Relaxed structures: Im-3m Na(110) on C2/m Nb2Se(001)

4 cells of Na(110) on 2 of Nb2Se(001), with [1-13] along [010]; the film is strained by +1.8% and −4.8% in the plane and +0.7% along its normal. The learned potential PET-MAD placed the film on the substrate, for up to three pairs of terminations. DFT then relaxed up to 6 Å on each side of the interface, with the rest of the substrate held and the rest of the film rigid, and the same atoms of each slab alone.

The interface (Na16Nb32Se16), relaxed in r2SCAN+rVV10:
64
Lattice="-6.8528 0 0 -1.7132 -6.9977 0 0 0 40.96" pbc="T T F"
Se -5.144 -5.763 6.781
Se -1.717 -5.763 6.781
Nb -6.857 -3.773 7.001
Nb -3.431 -3.773 7.001
Se -5.143 -1.762 7.173
Se -1.717 -1.762 7.173
Nb -6.855 -6.512 8.823
Nb -3.429 -6.512 8.823
Nb -5.143 -4.078 9.043
Nb -1.717 -4.078 9.043
Nb -6.857 -1.779 9.232
Nb -3.431 -1.779 9.232
Nb -5.14 -6.387 11.149
Nb -1.713 -6.387 11.149
Nb -6.853 -4.156 11.341
Nb -3.426 -4.156 11.341
Nb -5.14 -1.761 11.554
Nb -1.713 -1.761 11.554
Se -6.853 -6.427 13.139
Se -3.426 -6.427 13.139
Se -6.853 -2.426 13.544
Se -3.426 -2.426 13.544
Nb -5.14 -4.428 13.704
Nb -1.713 -4.428 13.704
Nb -6.853 -3.39 15.991
Nb -3.426 -3.39 15.991
Se -5.14 -5.391 16.151
Se -1.713 -5.391 16.151
Se -5.14 -1.39 16.555
Se -1.713 -1.39 16.555
Nb -6.853 -6.056 18.141
Nb -3.426 -6.056 18.141
Nb -5.14 -3.661 18.354
Nb -1.713 -3.661 18.354
Nb -6.848 -1.413 18.54
Nb -3.431 -1.39 18.544
Nb -5.109 -6.021 20.517
Nb -1.725 -6.017 20.514
Nb -3.426 -3.701 20.548
Nb -6.844 -3.752 20.634
Nb -5.161 -1.294 20.842
Nb -1.69 -1.324 20.839
Se -6.848 -5.988 22.527
Se -3.391 -6.26 22.628
Nb -4.894 -4.116 22.722
Nb -1.926 -4.093 22.722
Se -3.453 -2.01 22.856
Se -6.83 -2.297 23.044
Na -5.25 -0.729 24.91
Na -1.936 -1.662 25.232
Na -6.619 -4.228 25.451
Na -3.241 -5.202 25.568
Na -4.359 -2.809 28.114
Na -5.256 -6.356 28.245
Na -0.341 -0.817 28.267
Na -1.286 -4.317 28.449
Na -3.214 -5.327 31.258
Na -6.212 -3.578 31.258
Na -2.357 -1.828 31.258
Na -5.355 -0.079 31.258
Na -5.141 -6.198 34.233
Na -1.286 -4.448 34.233
Na -4.284 -2.699 34.233
Na -0.43 -0.95 34.233

The strained slab of Im-3m Na(110) alone (Na16), relaxed in r2SCAN+rVV10:
16
Lattice="-6.8528 0 0 -1.7132 -6.9977 0 0 0 22.4" pbc="T T F"
Na -3.174 -5.348 6.787
Na -6.159 -3.57 6.791
Na -2.307 -1.847 6.776
Na -5.294 -0.072 6.784
Na -5.091 -6.212 9.707
Na -1.237 -4.469 9.7
Na -4.229 -2.706 9.702
Na -0.382 -0.965 9.697
Na -3.138 -5.37 12.649
Na -6.136 -3.62 12.649
Na -2.281 -1.871 12.649
Na -5.279 -0.121 12.649
Na -5.065 -6.24 15.624
Na -1.21 -4.491 15.624
Na -4.208 -2.741 15.624
Na -0.353 -0.992 15.624
